Relaxed structures from a DFT study of interstitial H in amorphous In-Ga oxide (In:Ga = 2:1)

They can include metastable forms and reference structures, such as a clean host or a free molecule. Learned potentials proposed many of the starting structures, and made any amorphous part.

A periodic cell (Ga24HIn48O108, charge -1), relaxed in r2SCAN:
181
Lattice="13.2815 0 0 0 13.2815 0 0 0 13.2815" pbc="T T T"
O 10.102 8.408 0.065
O 12.757 9.169 0.137
In 0.147 11.133 0.227
Ga 7.106 12.077 0.176
In 8.633 1.528 0.306
Ga 1.748 1.692 0.28
O 5.497 3.829 0.271
O 8.393 4.884 0.258
In 10.061 6.224 0.299
O 3.221 0.572 0.358
In 3.638 11.917 0.441
O 8.866 12.715 0.368
In 12.014 0.803 0.503
In 4.903 1.811 0.522
In 3.357 4.897 0.597
O 4.47 6.683 0.603
O 6.982 7.709 0.586
In 3.292 8.567 0.566
Ga 12.703 4.173 0.656
O 0.075 2.408 0.756
O 2.163 10.572 0.842
O 2.889 2.922 1.234
O 5.523 12.087 1.196
Ga 7.017 4.293 1.308
O 10.46 1.816 1.356
O 12.193 6.755 1.36
In 8.532 8.748 1.503
O 11.702 12.295 1.567
O 7.702 10.721 1.67
O 7.684 2.617 1.822
In 11.782 8.742 1.947
O 4.612 9.239 2.029
In 9.567 11.805 2.167
O 9.665 6.89 2.295
In 5.625 7.338 2.3
O 2.017 8.042 2.26
O 11.984 4.274 2.35
O 2.579 5.14 2.495
O 13.2 10.405 2.516
O 5.107 1.501 2.573
O 6.641 5.454 2.682
O 10.079 9.737 2.674
In 5.828 10.754 2.774
In 1.987 10.055 2.904
In 10.705 2.824 3.134
In 7.04 1.209 3.248
Ga 2.72 3.318 3.151
O 8.805 0.144 3.266
Ga 12.391 11.898 3.312
O 2.3 1.366 3.435
In 11.443 5.982 3.389
Ga 2.597 6.717 3.403
O 7.252 8.239 3.369
O 3.55 11.478 3.514
In 3.993 0.207 3.721
In 8.284 6.314 3.759
O 9.646 4.641 3.924
O 4.356 6.928 3.969
O 11.927 7.974 3.991
O 6.165 12.651 4.003
O 12.263 1.693 4.1
O 10.749 11.716 4.16
O 1.223 3.444 4.284
O 4.198 3.731 4.298
O 0.45 12.585 4.346
Ga 0.803 1.503 4.485
O 1.376 6.537 4.771
O 5.814 10.138 4.772
O 6.927 2.456 4.911
In 10.561 9.514 4.88
O 1.841 9.763 4.939
In 9.665 0.005 5.127
O 9.937 2.175 5.062
Ga 7.322 8.922 5.152
O 12.266 5.228 5.283
In 5.098 5.466 5.251
O 9.033 7.818 5.282
Ga 5.142 2.564 5.371
Ga 0.814 4.843 5.352
In 8.521 3.701 5.514
O 7.227 5.488 5.517
In 0.265 8.197 5.531
O 8.214 10.589 5.499
Ga 6.696 11.789 5.539
O 12.611 10.081 5.609
In 3.736 10.743 5.555
O 4.442 0.921 5.656
Ga 0.725 11.244 5.652
Ga 11.795 1.883 5.937
O 0.414 1.523 6.337
O 11.122 0.281 6.548
O 2.182 11.953 6.564
O 8.103 12.838 6.566
O 4.067 9.163 6.713
O 5.086 3.683 6.846
O 3.769 6.017 6.783
O 6.759 8.194 6.781
Ga 11.48 5.703 6.886
O 11.896 7.546 6.872
O 10.308 10.003 6.941
O 5.328 11.702 6.851
O 9.732 5.083 6.971
O 1.273 4.438 7.084
In 8.27 6.732 7.119
O 11.636 3.218 7.267
Ga 3.222 7.686 7.297
Ga 8.84 11.03 7.325
O 1.407 7.938 7.365
O 8.334 2.86 7.536
In 4.699 0.255 7.684
In 1.256 0.191 7.771
In 3.237 4.285 7.896
Ga 10.979 8.726 8.021
In 5.683 9.582 7.993
O 2.955 1.352 8.078
O 13.091 11.911 8.109
Ga 9.987 3.454 8.169
In 8.33 0.756 8.371
O 6.25 1.417 8.508
In 0.096 3.329 8.495
In 6.499 3.602 8.48
O 7.613 10.395 8.549
In 11.478 13.197 8.542
O 12.244 5.553 8.605
O 7.21 5.662 8.621
O 9.597 7.621 8.584
O 9.681 12.129 8.69
In 0.179 7.245 8.899
O 4.247 7.851 8.872
O 10.22 1.607 9.027
O 13.175 1.189 9.236
O 12.363 9.054 9.229
O 2.047 3.408 9.429
O 4.732 4.458 9.443
In 5.59 6.457 9.645
O 4.981 10.49 9.68
In 0.385 10.737 9.719
O 4.369 13.147 9.82
O 9.932 4.139 9.877
O 1.644 6.376 10.032
O 2.276 9.977 10.009
In 2.995 1.547 10.195
In 8.428 11.311 10.311
Ga 3.429 11.521 10.255
O 1.693 12.683 10.252
O 7.855 13.28 10.27
In 8.65 7.927 10.413
O 12.699 3.76 10.533
O 6.798 3.196 10.609
In 2.986 8.005 10.628
In 11.369 5.497 10.663
O 6.651 8.186 10.714
O 9.694 9.703 10.689
In 6.172 1.013 10.781
In 10.938 2.439 10.888
H 4.217 6.648 11.045
In 1.457 4.492 11.133
Ga 0.388 0.513 11.159
O 12.309 7.262 11.289
Ga 5.116 4.007 11.392
O 9.447 6.291 11.406
Ga 5.591 10.06 11.362
O 4.543 2.142 11.501
In 8.279 4.432 11.475
O 12.592 10.986 11.486
O 6.288 5.61 11.581
O 11.872 0.774 11.662
O 1.534 1.949 11.68
In 11.413 9.192 11.729
O 9.2 2.545 11.945
O 3.388 4.568 11.884
O 4.193 11.308 11.911
O 7.098 10.947 11.957
O 4.673 8.712 12.211
O 1.958 7.966 12.438
Ga 5.855 7.218 12.499
O 11.352 4.726 12.758
O 6.6 0.719 12.914
O 0.9 5.073 13.138
In 0.231 7.117 13.059
O 0.614 13.151 13.126

A periodic cell (Ga24HIn48O108, charge -1), relaxed in HSE06:
181
Lattice="13.2815 0 0 0 13.2815 0 0 0 13.2815" pbc="T T T"
O 10.076 8.388 0.068
O 8.385 4.874 0.246
O 12.734 9.179 0.152
In 0.159 11.119 0.215
Ga 7.099 12.082 0.169
O 3.226 0.59 0.345
In 8.653 1.53 0.315
Ga 1.758 1.718 0.269
O 5.49 3.818 0.306
In 10.041 6.226 0.292
In 3.631 11.939 0.422
O 8.844 12.727 0.393
In 12.024 0.802 0.508
In 4.92 1.801 0.523
Ga 12.696 4.182 0.639
In 3.443 4.875 0.614
O 4.491 6.688 0.608
O 7.001 7.704 0.593
In 3.314 8.562 0.571
O 0.075 2.412 0.732
O 2.176 10.592 0.851
O 2.889 2.924 1.246
O 5.513 12.059 1.174
Ga 7.025 4.285 1.315
O 10.473 1.806 1.379
O 12.219 6.775 1.375
In 8.536 8.749 1.516
O 11.683 12.304 1.573
O 7.707 10.717 1.678
O 7.671 2.596 1.808
In 11.794 8.743 1.962
O 4.639 9.234 2.022
In 9.557 11.807 2.177
O 11.985 4.282 2.338
O 9.674 6.872 2.295
In 5.644 7.34 2.3
O 2.056 8.061 2.271
O 2.613 5.143 2.482
O 13.207 10.409 2.508
O 5.117 1.462 2.562
O 6.669 5.461 2.673
O 10.091 9.736 2.671
In 5.827 10.758 2.77
In 1.992 10.067 2.896
In 10.732 2.833 3.141
Ga 2.736 3.328 3.159
O 8.788 0.125 3.287
In 7.042 1.206 3.256
Ga 12.379 11.892 3.298
In 11.452 5.985 3.375
Ga 2.613 6.717 3.395
O 7.263 8.23 3.376
O 2.321 1.381 3.473
O 3.542 11.49 3.54
In 4 0.211 3.741
In 8.297 6.314 3.764
O 9.654 4.639 3.931
O 4.373 6.909 3.958
O 11.923 7.971 3.994
O 6.163 12.65 4.004
O 12.287 1.739 4.122
O 10.743 11.713 4.161
O 1.255 3.466 4.303
O 4.227 3.731 4.295
O 0.431 12.579 4.329
Ga 0.82 1.54 4.505
O 1.379 6.542 4.754
O 5.811 10.141 4.762
O 6.934 2.464 4.903
In 10.573 9.507 4.878
O 1.844 9.762 4.921
In 9.671 0.007 5.128
O 9.944 2.173 5.051
In 5.104 5.464 5.247
Ga 7.319 8.925 5.154
O 12.273 5.238 5.283
O 9.025 7.816 5.284
Ga 5.156 2.568 5.381
Ga 0.819 4.86 5.365
In 8.531 3.697 5.509
O 7.227 5.481 5.51
In 0.269 8.193 5.523
O 8.194 10.591 5.516
Ga 6.687 11.787 5.539
O 12.62 10.069 5.602
In 3.729 10.742 5.561
Ga 0.729 11.236 5.609
O 4.46 0.927 5.667
Ga 11.802 1.887 5.947
O 0.418 1.51 6.345
O 11.12 0.29 6.547
O 2.154 11.937 6.562
O 8.115 12.844 6.564
O 4.066 9.176 6.727
O 3.773 6.015 6.77
O 6.759 8.205 6.784
O 5.316 11.715 6.844
O 5.075 3.678 6.858
Ga 11.478 5.7 6.884
O 11.899 7.539 6.859
O 10.302 9.994 6.927
O 9.732 5.083 6.973
O 1.273 4.434 7.095
In 8.259 6.734 7.114
O 11.642 3.216 7.281
Ga 3.235 7.685 7.294
O 1.416 7.906 7.339
Ga 8.84 11.028 7.322
O 8.334 2.866 7.534
In 4.697 0.26 7.692
In 1.236 0.167 7.776
In 3.237 4.302 7.897
Ga 10.98 8.715 8.003
In 5.683 9.59 7.993
O 2.934 1.308 8.096
Ga 9.986 3.458 8.169
O 13.07 11.917 8.161
In 8.321 0.757 8.359
O 6.246 1.425 8.502
In 0.104 3.316 8.509
In 6.498 3.611 8.473
O 7.602 10.409 8.542
In 11.463 13.198 8.535
O 12.228 5.572 8.611
O 7.182 5.668 8.596
O 9.574 7.643 8.569
O 9.681 12.119 8.69
In 0.182 7.238 8.861
O 4.236 7.835 8.877
O 10.208 1.597 9.022
O 13.167 1.19 9.232
O 12.373 9.03 9.199
O 2.057 3.42 9.433
O 4.731 4.475 9.435
In 5.594 6.468 9.654
O 4.965 10.471 9.681
In 0.364 10.713 9.729
O 4.366 13.14 9.82
O 9.947 4.126 9.883
O 2.258 9.969 10.002
O 1.606 6.406 10.058
In 2.995 1.538 10.193
Ga 3.409 11.517 10.245
O 7.835 13.269 10.239
In 8.415 11.306 10.296
O 1.683 12.671 10.259
In 8.661 7.918 10.41
O 12.701 3.766 10.528
O 6.804 3.209 10.593
In 2.974 8.005 10.639
In 11.373 5.494 10.675
O 6.668 8.152 10.719
O 9.669 9.701 10.719
In 6.178 1.023 10.772
In 10.936 2.427 10.872
In 1.466 4.518 11.129
H 4.197 6.658 11.053
Ga 0.39 0.506 11.163
O 12.26 7.272 11.325
Ga 5.098 4.015 11.354
O 9.432 6.273 11.389
Ga 5.568 10.08 11.372
O 4.554 2.151 11.471
In 8.282 4.417 11.478
O 12.583 10.951 11.491
O 6.265 5.6 11.585
O 11.881 0.791 11.672
O 1.544 1.927 11.671
In 11.381 9.189 11.765
O 3.382 4.556 11.904
O 7.081 10.968 11.941
O 4.155 11.296 11.904
O 9.214 2.539 11.953
O 4.695 8.715 12.224
Ga 5.879 7.225 12.5
O 1.957 7.994 12.458
O 11.332 4.743 12.766
O 6.592 0.719 12.898
In 0.225 7.13 13.049
O 0.862 5.089 13.102
O 0.601 13.131 13.125

A periodic cell (Ga24HIn48O108, charge -1), relaxed in r2SCAN:
181
Lattice="13.2815 0 0 0 13.2815 0 0 0 13.2815" pbc="T T T"
O 12.605 9.225 0.137
O 3.26 0.569 0.189
O 8.295 4.884 0.205
In 10.033 6.154 0.245
Ga 7.079 11.958 0.167
In 8.589 1.448 0.271
Ga 1.73 1.641 0.283
O 5.451 3.868 0.306
In 0.147 11.138 0.267
O 8.83 12.63 0.294
In 3.653 11.914 0.392
In 12.017 0.789 0.523
In 4.895 1.832 0.529
Ga 12.638 4.125 0.539
In 3.294 4.855 0.609
O 6.86 7.76 0.606
In 3.278 8.587 0.573
O 4.381 6.663 0.737
O 0.063 2.404 0.775
O 2.162 10.604 0.894
O 11.981 6.815 1.101
O 2.869 2.877 1.237
O 5.514 12.068 1.195
Ga 6.994 4.282 1.341
O 10.385 1.645 1.373
In 8.543 8.735 1.374
O 11.75 12.261 1.577
O 7.667 10.678 1.655
O 7.691 2.598 1.808
O 11.589 4.263 2.031
In 11.892 8.707 2.049
O 4.611 9.252 1.998
O 9.565 6.981 2.135
In 9.579 11.77 2.105
O 2.033 8.051 2.299
In 5.62 7.356 2.403
O 2.654 5.115 2.54
O 10.126 9.734 2.461
O 5.088 1.464 2.576
O 13.247 10.365 2.569
O 6.681 5.471 2.705
In 5.82 10.748 2.804
H 0.235 5.918 3.032
In 2.037 10.054 2.957
In 10.593 2.804 3.07
O 8.778 0.076 3.232
In 7.035 1.194 3.241
Ga 2.756 3.308 3.185
Ga 12.391 11.846 3.337
In 11.762 5.864 3.37
Ga 2.564 6.701 3.441
O 7.256 8.252 3.415
O 2.317 1.361 3.456
O 3.581 11.449 3.587
In 8.386 6.366 3.738
In 3.996 0.183 3.785
O 9.726 4.71 3.961
O 4.34 6.943 4.016
O 11.893 7.975 4.047
O 6.162 12.634 4.008
O 12.268 1.788 4.055
O 10.728 11.635 4.15
O 1.253 3.47 4.303
O 4.233 3.723 4.327
O 0.426 12.581 4.367
Ga 0.798 1.548 4.468
O 5.797 10.113 4.819
O 6.953 2.474 4.882
In 10.587 9.495 4.941
O 9.903 2.173 5.006
O 1.561 6.587 4.99
O 1.874 9.741 5.002
In 9.662 13.274 5.081
Ga 7.347 8.92 5.183
In 5.147 5.477 5.257
O 9.068 7.861 5.314
Ga 5.182 2.556 5.39
Ga 0.888 4.879 5.392
O 12.349 5.24 5.402
In 8.536 3.751 5.5
O 7.274 5.538 5.518
O 8.214 10.606 5.504
In 0.285 8.188 5.617
O 12.642 10.077 5.633
In 3.757 10.654 5.637
Ga 6.705 11.8 5.551
O 4.491 0.913 5.697
Ga 0.745 11.25 5.679
Ga 11.784 1.918 5.881
O 0.418 1.544 6.314
O 11.142 0.292 6.472
O 8.102 12.887 6.528
O 2.225 11.963 6.554
O 3.884 6.034 6.843
O 6.815 8.213 6.844
O 5.122 3.666 6.866
Ga 11.491 5.761 6.919
O 4.085 9.15 6.941
O 5.347 11.695 6.873
O 9.764 5.099 6.991
O 11.874 7.611 6.962
O 10.308 10.03 6.987
O 1.356 4.411 7.109
In 8.354 6.772 7.186
O 11.655 3.187 7.255
Ga 8.879 11.118 7.305
Ga 3.223 7.638 7.411
O 8.353 2.847 7.51
O 1.413 7.94 7.477
In 1.284 0.219 7.715
In 4.732 0.227 7.731
In 3.298 4.3 7.923
In 5.814 9.674 8.001
O 13.124 11.946 8.047
O 2.998 1.299 8.123
Ga 10.014 3.432 8.14
Ga 10.913 8.783 8.146
In 8.355 0.768 8.382
O 6.26 1.416 8.547
In 0.136 3.316 8.468
In 6.528 3.6 8.473
O 7.6 10.62 8.513
In 11.509 13.246 8.476
O 7.282 5.603 8.584
O 12.276 5.555 8.607
O 9.595 7.639 8.746
O 9.695 12.227 8.654
O 10.256 1.615 9.02
In 0.114 7.297 8.97
O 4.061 7.577 9.119
O 13.22 1.179 9.222
O 12.365 9.152 9.273
O 2.106 3.394 9.446
O 4.779 4.553 9.434
In 5.764 6.546 9.566
O 4.936 10.407 9.676
In 0.385 10.829 9.701
O 9.936 4.088 9.846
O 4.408 13.102 9.93
O 2.238 10.012 9.979
In 2.976 1.488 10.232
O 1.524 6.42 10.198
O 7.88 0.059 10.315
In 8.419 11.378 10.318
Ga 3.468 11.465 10.319
O 1.728 12.707 10.325
O 6.743 8.347 10.393
O 12.724 3.746 10.475
O 9.797 9.861 10.478
O 6.772 3.239 10.621
In 11.331 5.494 10.581
In 2.808 8.073 10.668
In 6.167 1.051 10.804
In 8.76 8.035 10.75
In 10.967 2.454 10.897
In 1.444 4.447 11.137
Ga 0.385 0.519 11.171
O 12.225 7.307 11.198
Ga 5.048 4.066 11.317
Ga 5.63 9.807 11.276
O 9.397 6.16 11.358
O 4.512 2.226 11.476
In 8.313 4.348 11.452
O 6.126 5.717 11.514
O 12.653 11.07 11.502
O 11.888 0.784 11.679
O 1.51 1.989 11.695
In 11.417 9.305 11.656
O 9.201 2.478 11.933
O 3.391 4.806 11.856
O 7.046 10.853 11.923
O 4.6 8.366 11.993
O 4.125 10.955 11.978
O 1.864 8.087 12.496
O 11.314 4.632 12.593
Ga 5.716 7.018 12.714
O 9.7 8.373 12.83
O 6.559 0.713 12.911
In 0.143 7.114 12.941
O 0.853 5.074 13.127
O 0.64 13.176 13.175

A periodic cell (Ga24HIn48O108, charge -1), relaxed in HSE06:
181
Lattice="13.2815 0 0 0 13.2815 0 0 0 13.2815" pbc="T T T"
O 12.609 9.238 0.101
O 3.248 0.582 0.219
O 8.297 4.831 0.199
In 9.998 6.171 0.246
In 0.156 11.141 0.246
Ga 7.056 11.989 0.156
In 8.607 1.474 0.282
Ga 1.726 1.665 0.293
O 5.433 3.833 0.308
O 8.802 12.672 0.321
In 3.647 11.927 0.363
In 4.919 1.794 0.546
In 11.989 0.818 0.552
Ga 12.621 4.129 0.551
In 3.386 4.827 0.625
O 6.851 7.77 0.586
In 3.281 8.582 0.594
O 4.389 6.675 0.728
O 0.045 2.411 0.764
O 2.169 10.621 0.883
O 11.997 6.868 1.148
O 5.489 12.082 1.188
O 2.85 2.885 1.264
Ga 6.985 4.267 1.337
In 8.514 8.76 1.315
O 10.391 1.76 1.4
O 7.631 10.693 1.64
O 11.69 12.321 1.611
O 7.58 2.536 1.759
In 11.848 8.784 1.999
O 4.648 9.253 1.968
O 11.723 4.326 2.147
O 9.479 7.016 2.068
In 9.54 11.781 2.102
O 2.084 8.093 2.334
O 10.1 9.777 2.292
In 5.632 7.358 2.399
O 13.234 10.405 2.507
O 5.064 1.435 2.591
O 2.793 5.125 2.554
O 6.667 5.475 2.67
H 0.641 5.952 2.798
In 5.801 10.761 2.793
In 2.007 10.092 2.945
In 10.611 2.89 3.122
In 7.016 1.168 3.25
Ga 2.802 3.327 3.2
In 12.249 5.982 3.249
O 8.768 0.06 3.26
Ga 12.347 11.844 3.329
Ga 2.597 6.714 3.445
O 7.251 8.222 3.435
O 2.319 1.405 3.518
O 3.55 11.461 3.601
In 8.403 6.34 3.7
In 3.968 0.184 3.806
O 9.464 4.534 3.875
O 4.365 6.956 4.029
O 11.98 8.003 3.977
O 6.144 12.627 4.013
O 12.295 1.872 4.085
O 10.706 11.543 4.168
O 1.304 3.552 4.33
O 4.262 3.723 4.362
O 0.388 12.545 4.354
Ga 0.81 1.68 4.506
O 5.776 10.116 4.803
O 6.916 2.401 4.911
O 1.578 6.611 4.998
In 10.659 9.413 5.037
O 1.869 9.748 4.984
O 9.922 2.134 5.054
In 9.679 13.24 5.087
Ga 7.345 8.912 5.173
O 12.397 5.304 5.335
In 5.145 5.488 5.264
O 9.089 7.857 5.299
Ga 5.161 2.538 5.432
In 8.464 3.694 5.486
Ga 0.937 4.913 5.469
O 7.249 5.535 5.518
O 8.172 10.596 5.546
Ga 6.691 11.79 5.548
In 3.749 10.639 5.632
Ga 0.742 11.253 5.649
O 4.459 0.898 5.716
In 0.34 8.209 5.662
O 12.662 10.053 5.687
Ga 11.763 1.913 5.893
O 0.425 1.566 6.336
O 11.196 0.245 6.44
O 8.116 12.882 6.529
O 2.205 11.945 6.553
O 3.866 6.016 6.846
O 6.823 8.225 6.84
O 5.096 3.635 6.91
O 9.774 5.108 6.949
Ga 11.491 5.79 6.864
O 11.825 7.642 6.871
O 5.336 11.695 6.872
O 4.071 9.146 6.953
O 10.299 10.026 7.02
O 11.671 3.213 7.248
O 1.352 4.419 7.169
In 8.337 6.756 7.165
Ga 8.862 11.108 7.314
Ga 3.236 7.623 7.442
O 8.339 2.87 7.516
O 1.417 7.897 7.51
In 1.267 0.203 7.705
In 4.721 0.225 7.739
In 3.302 4.303 7.961
In 5.814 9.699 7.969
O 2.97 1.256 8.149
Ga 10.012 3.468 8.101
O 13.127 11.944 8.089
Ga 10.913 8.756 8.15
In 8.346 0.768 8.363
In 11.499 13.219 8.448
O 6.256 1.41 8.54
In 0.138 3.27 8.482
In 6.521 3.603 8.486
O 7.59 10.616 8.529
O 7.25 5.612 8.563
O 12.226 5.623 8.588
O 9.572 7.639 8.73
O 9.69 12.223 8.651
O 10.253 1.603 8.956
In 0.125 7.276 9.015
O 13.192 1.169 9.219
O 4.045 7.533 9.15
O 12.375 9.12 9.263
O 4.779 4.552 9.448
O 2.098 3.382 9.465
In 5.769 6.542 9.594
O 4.932 10.355 9.67
In 0.384 10.817 9.715
O 9.95 4.06 9.833
O 4.402 13.075 9.906
O 2.232 10.008 9.995
In 2.959 1.457 10.244
O 1.519 6.425 10.247
O 7.871 0.054 10.284
Ga 3.483 11.444 10.306
In 8.42 11.38 10.312
O 1.716 12.707 10.363
O 12.703 3.757 10.463
O 6.75 8.308 10.468
O 9.786 9.857 10.489
O 6.779 3.241 10.622
In 11.319 5.475 10.594
In 8.771 8.015 10.736
In 2.809 8.078 10.696
In 6.168 1.042 10.788
In 10.96 2.396 10.822
Ga 0.377 0.499 11.211
In 1.436 4.439 11.153
O 12.206 7.293 11.211
Ga 5.035 4.047 11.315
O 9.378 6.128 11.339
Ga 5.642 9.807 11.278
O 4.516 2.199 11.439
In 8.336 4.306 11.458
O 6.079 5.708 11.528
O 12.643 11.064 11.491
In 11.407 9.299 11.648
O 11.886 0.797 11.706
O 1.502 1.972 11.705
O 9.238 2.452 11.924
O 3.371 4.748 11.882
O 7.048 10.875 11.914
O 4.582 8.39 11.999
O 4.148 10.982 11.963
O 1.866 8.076 12.524
O 11.295 4.687 12.648
Ga 5.708 7.043 12.698
O 9.703 8.344 12.786
O 6.546 0.701 12.882
In 0.134 7.111 12.936
O 0.807 5.082 13.108
O 0.608 13.174 13.2

A periodic cell (Ga24HIn48O108, charge -1), relaxed in r2SCAN:
181
Lattice="13.2815 0 0 0 13.2815 0 0 0 13.2815" pbc="T T T"
O 3.264 0.571 0.059
Ga 1.719 1.626 0.247
O 8.235 4.771 0.18
In 9.843 6.136 0.211
O 12.645 9.177 0.178
In 0.217 11.125 0.223
Ga 7.215 11.715 0.243
In 8.545 1.45 0.295
O 5.386 3.907 0.304
O 8.846 12.615 0.3
In 11.971 0.803 0.47
In 4.855 1.854 0.502
O 7.064 7.562 0.545
In 3.309 8.642 0.491
In 3.281 4.881 0.579
In 3.711 11.945 0.576
O 0.026 2.398 0.73
Ga 12.685 4.158 0.658
O 4.413 6.674 0.714
O 2.179 10.502 0.726
O 2.812 2.899 1.203
O 5.706 12.138 1.173
Ga 6.929 4.23 1.345
O 10.368 1.667 1.407
In 8.631 8.682 1.471
O 11.797 12.266 1.489
O 12.472 6.859 1.635
O 4.938 9.272 1.624
O 7.752 10.583 1.705
O 7.666 2.59 1.866
In 9.629 11.748 2.123
O 9.689 6.824 2.207
In 12.094 8.833 2.182
O 11.909 4.272 2.319
In 5.704 7.379 2.311
O 2.144 8.138 2.268
O 2.575 5.154 2.5
O 10.226 9.703 2.474
O 4.995 1.53 2.561
O 0.095 10.496 2.578
O 6.63 5.443 2.701
O 3.413 11.841 2.718
In 5.729 10.787 2.862
In 2.19 10.143 2.976
In 10.643 2.818 3.099
Ga 2.688 3.336 3.147
In 6.918 1.15 3.211
O 8.595 13.225 3.244
Ga 12.483 12.006 3.252
O 2.237 1.441 3.441
In 11.467 6.008 3.373
Ga 2.597 6.753 3.37
O 7.367 8.175 3.397
In 3.877 0.231 3.774
In 8.31 6.271 3.772
O 9.636 4.614 3.939
O 4.376 7.013 3.962
O 10.83 11.786 4.018
O 12.238 1.749 4.089
O 4.061 9.78 4.13
O 5.905 12.683 4.067
O 11.899 8.015 4.159
H 4.288 8.83 4.205
O 1.199 3.513 4.301
O 4.165 3.758 4.301
O 0.467 12.68 4.392
Ga 0.766 1.59 4.515
O 1.39 6.612 4.761
O 6.39 10.27 4.835
O 6.832 2.395 4.908
O 9.844 2.092 4.989
In 10.656 9.599 5.044
O 1.689 9.827 5.014
In 9.584 13.188 5.043
In 5.118 5.47 5.205
Ga 7.64 8.966 5.172
Ga 0.813 4.929 5.342
O 12.262 5.29 5.276
Ga 5.055 2.556 5.396
O 9.114 7.698 5.364
O 8.805 10.528 5.429
In 8.449 3.636 5.472
O 7.221 5.455 5.52
In 0.268 8.257 5.613
Ga 6.518 11.919 5.626
O 4.315 0.936 5.724
O 12.568 10.157 5.711
Ga 0.677 11.317 5.667
Ga 11.715 1.844 5.898
In 3.534 10.237 6.193
O 0.368 1.539 6.363
O 11.056 0.221 6.471
O 7.981 12.782 6.486
O 2.163 11.89 6.658
O 4.995 3.708 6.849
O 3.86 6.151 6.763
O 6.845 8.255 6.804
Ga 11.482 5.691 6.897
O 5.186 11.61 6.924
O 9.747 5.054 6.971
O 11.976 7.524 7.047
O 1.255 4.552 7.087
O 11.608 3.178 7.221
In 8.35 6.72 7.186
O 10.452 9.951 7.221
Ga 3.341 7.835 7.277
Ga 8.983 11.022 7.292
O 1.49 7.989 7.4
O 8.295 2.817 7.496
In 4.617 0.187 7.74
In 1.216 0.192 7.782
In 3.199 4.471 7.92
O 2.913 1.281 8.147
Ga 9.957 3.425 8.122
O 13.065 11.923 8.125
In 5.947 9.523 8.197
In 8.268 0.718 8.341
Ga 10.979 8.649 8.284
In 6.44 3.577 8.409
O 6.184 1.389 8.491
In 0.078 3.34 8.463
O 7.247 5.56 8.531
O 7.665 10.6 8.483
In 11.462 13.223 8.481
O 12.261 5.454 8.611
O 9.649 12.234 8.627
In 0.204 7.168 8.814
O 9.626 7.513 8.796
O 10.18 1.592 8.967
O 4.2 7.793 8.981
O 13.139 1.206 9.233
O 2.037 3.437 9.395
O 4.721 4.631 9.396
O 12.465 8.987 9.381
In 5.767 6.54 9.536
O 4.969 10.491 9.689
In 0.393 10.761 9.725
O 9.948 4.062 9.847
O 1.673 6.352 9.996
O 2.286 10.011 10.013
O 4.36 13.133 9.96
In 2.94 1.525 10.225
O 6.77 8.375 10.187
O 7.801 0.002 10.272
In 8.459 11.352 10.303
O 1.681 12.685 10.304
Ga 3.457 11.508 10.408
O 6.738 3.241 10.533
O 9.824 9.801 10.536
O 12.678 3.743 10.56
In 2.843 8.031 10.598
In 11.332 5.467 10.658
In 8.745 8 10.736
In 6.127 1.062 10.799
In 10.952 2.365 10.813
In 1.423 4.452 11.141
Ga 0.369 0.499 11.175
Ga 5.013 4.1 11.274
O 9.337 6.108 11.345
Ga 5.595 9.883 11.322
O 4.471 2.294 11.406
In 8.291 4.267 11.408
O 12.258 7.205 11.363
O 6.129 5.718 11.471
O 12.656 10.999 11.515
O 11.847 0.707 11.636
O 1.468 2.01 11.66
In 11.469 9.205 11.692
O 3.371 4.853 11.822
O 4.671 8.341 11.905
O 7.14 10.731 11.929
O 9.266 2.467 11.963
O 4.187 11.022 12.053
O 1.949 7.888 12.447
Ga 5.753 7 12.71
O 11.34 4.816 12.813
O 6.563 0.975 12.862
O 9.753 8.268 12.894
O 0.883 5.058 13.148
In 0.179 7.105 13.113
O 0.63 13.198 13.133
